Relaxed crystal structures

Cs2BaF4 (Pnma), relaxed in r2SCAN+rVV10:
{"group": "Pnma", "cell": {"a": 8.811, "b": 6.3, "c": 13.217}, "sites": [["Cs", "4c", 0.0399, 0.25, 0.2341], ["Cs", "4c", 0.3948, 0.25, 0.9561], ["Ba", "4c", 0.3408, 0.25, 0.5744], ["F", "4c", 0.0888, 0.25, 1.0161], ["F", "4c", 0.1926, 0.25, 0.4213], ["F", "8d", 0.1579, 0.4954, 0.6513]]}

Cs2BaF4 (Cmce), relaxed in r2SCAN+rVV10:
{"group": "Cmce", "cell": {"a": 6.732, "b": 14.736, "c": 7.335}, "sites": [["Cs", "8f", 0, 0.1508, 0.483], ["Ba", "4a", 0, 0, 0], ["F", "8e", 0.25, 0.4664, 0.25], ["F", "8f", 0, 0.1671, 0.0896]]}

CsThCl3F2 (Pnma), relaxed in r2SCAN+rVV10:
{"group": "Pnma", "cell": {"a": 17.871, "b": 6.617, "c": 6.28}, "sites": [["Cs", "4c", 0.0451, 0.25, 0.7021], ["Th", "4c", 0.2689, 0.25, 0.2654], ["Cl", "4c", 0.4112, 0.25, 0.4192], ["Cl", "4c", 0.3626, 0.25, 0.9287], ["Cl", "4c", 0.1192, 0.25, 0.2015], ["F", "8d", 0.2496, 0.044, 0.5666]]}

KThCl3F2 (Pnma), relaxed in r2SCAN+rVV10:
{"group": "Pnma", "cell": {"a": 17.259, "b": 6.439, "c": 5.41}, "sites": [["K", "4c", 0.0559, 0.25, 0.6567], ["Th", "4c", 0.2935, 0.25, 0.4069], ["Cl", "4c", 0.4547, 0.25, 0.353], ["Cl", "4c", 0.3641, 0.25, 0.863], ["Cl", "4c", 0.1527, 0.25, 0.1531], ["F", "8d", 0.2137, 0.0495, 0.6764]]}

Ba3O2Cl2 (Pnma), relaxed in r2SCAN+rVV10:
{"group": "Pnma", "cell": {"a": 12.85, "b": 6.24, "c": 10.498}, "sites": [["Ba", "4c", 0.9241, 0.25, 0.0693], ["Ba", "4c", 0.2095, 0.25, 0.1464], ["Ba", "4c", 0.9697, 0.25, 0.7056], ["Cl", "4c", 0.2127, 0.25, 0.8329], ["Cl", "4c", 0.9582, 0.25, 0.3932], ["O", "8d", 0.0743, -0.0021, 0.123]]}

Sr3O2I2 (Pnma), relaxed in r2SCAN:
{"group": "Pnma", "cell": {"a": 13.806, "b": 6.198, "c": 10.72}, "sites": [["Sr", "4c", 0.9426, 0.25, 0.0586], ["Sr", "4c", 0.1891, 0.25, 0.1383], ["Sr", "4c", 0.9613, 0.25, 0.7273], ["I", "4c", 0.2113, 0.25, 0.8211], ["I", "4c", 0.9364, 0.25, 0.3938], ["O", "8d", 0.0706, -0.002, 0.1178]]}

Cs2ZnClF3 (Pnma), relaxed in r2SCAN:
{"group": "Pnma", "cell": {"a": 9.054, "b": 6.594, "c": 11.604}, "sites": [["Cs", "4c", 0.009, 0.25, 0.2071], ["Cs", "4c", 0.3739, 0.25, 0.9212], ["Zn", "4c", 0.2578, 0.25, 0.5716], ["Cl", "4c", 0.9995, 0.25, 0.8927], ["F", "4c", 0.199, 0.25, 0.4139], ["F", "8d", 0.1655, 0.4873, 0.6305]]}

Cs2ZnBrF3 (Pnma), relaxed in r2SCAN+rVV10:
{"group": "Pnma", "cell": {"a": 9.167, "b": 6.617, "c": 11.585}, "sites": [["Cs", "4c", 0.0041, 0.25, 0.2132], ["Cs", "4c", 0.3844, 0.25, 0.9247], ["Zn", "4c", 0.2577, 0.25, 0.57], ["Br", "4c", 0.0101, 0.25, 0.8933], ["F", "4c", 0.1949, 0.25, 0.4134], ["F", "8d", 0.1666, 0.4866, 0.6291]]}

Cs2ZnCl2F2 (Pnma), relaxed in r2SCAN+rVV10:
{"group": "Pnma", "cell": {"a": 9.059, "b": 6.701, "c": 12.425}, "sites": [["Cs", "4c", 0.0381, 0.25, 0.1906], ["Cs", "4c", 0.3726, 0.25, 0.9379], ["Zn", "4c", 0.2571, 0.25, 0.6043], ["Cl", "4c", 0.0011, 0.25, 0.8684], ["Cl", "4c", 0.2055, 0.25, 0.4236], ["F", "8d", 0.1662, 0.4915, 0.6466]]}

Cs2ZnCl2F2 (Pnma), relaxed in r2SCAN+rVV10:
{"group": "Pnma", "cell": {"a": 8.908, "b": 7.274, "c": 11.677}, "sites": [["Cs", "4c", 0.0464, 0.25, 0.176], ["Cs", "4c", 0.2915, 0.25, 0.8646], ["Zn", "4c", 0.2493, 0.25, 0.5436], ["F", "4c", -0.0428, 0.25, 0.9159], ["F", "4c", 0.2348, 0.25, 0.3829], ["Cl", "8d", 0.1385, 0.4981, 0.6217]]}

Cs2ZnCl2F2 (Pnma), relaxed in r2SCAN+rVV10:
{"group": "Pnma", "cell": {"a": 7.679, "b": 6.471, "c": 14.441}, "sites": [["Cs", "4c", 0.119, 0.25, 0.2532], ["Cs", "4c", 0.3212, 0.25, 0.9531], ["Zn", "4c", 0.2755, 0.25, 0.6053], ["Cl", "4c", -0.0053, 0.25, 0.793], ["Cl", "4c", 0.3671, 0.25, 0.4539], ["F", "8d", 0.1406, 0.4954, 0.6185]]}

Cs2ZnCl2F2 (I4/mmm), relaxed in r2SCAN+rVV10:
{"group": "I4/mmm", "cell": {"a": 4.669, "c": 15.491}, "sites": [["Cs", "4e", 0, 0, 0.3751], ["Zn", "2a", 0, 0, 0], ["Cl", "4e", 0, 0, 0.1471], ["F", "4c", 0, 0.5, 0]]}

Cs2ZnCl2F2 (Cmcm), relaxed in r2SCAN+rVV10:
{"group": "Cmcm", "cell": {"a": 6.861, "b": 6.971, "c": 15.21}, "sites": [["Cs", "8f", 0, 0.2422, 0.1252], ["Zn", "4c", 0, 0.8009, 0.25], ["Cl", "8f", 0, 0.2752, 0.6038], ["F", "8g", 0.2238, 0.9709, 0.25]]}
